Relaxed structures from a DFT study of the gas-phase insertion TaI5 + SiCl2 → Ta(SiCl2I)I4

They can include metastable forms and fragments. Learned potentials proposed many of the starting structures.

A free molecule (2 Cl, 5 I, 1 Si and 1 Ta atoms, singlet), relaxed in ωB97X-D3(BJ):
9
pbc="F F F"
Ta -0.595 -0.392 0.859
Cl 0.225 2.202 -2.255
Si 0.558 0.441 -1.283
Cl 1.463 -0.696 -2.713
I 2.141 0.825 0.595
I 0.591 -2.629 0.128
I -2.963 -1.331 0.39
I 0.024 -0.524 3.407
I -1.443 2.104 0.872

The reactants' complex (2 Cl, 5 I, 1 Si and 1 Ta atoms, singlet), relaxed in ωB97X-D3(BJ):
9
pbc="F F F"
Ta -0.437 0.106 1.02
I 0.848 0.935 3.121
I -1.332 -0.69 -1.568
I -2.714 -0.559 2.064
I -1.24 2.514 0.285
I 0.563 -2.354 1.136
Cl 1.395 0.384 -3.633
Si 1.281 -0.963 -2.042
Cl 1.635 0.626 -0.382
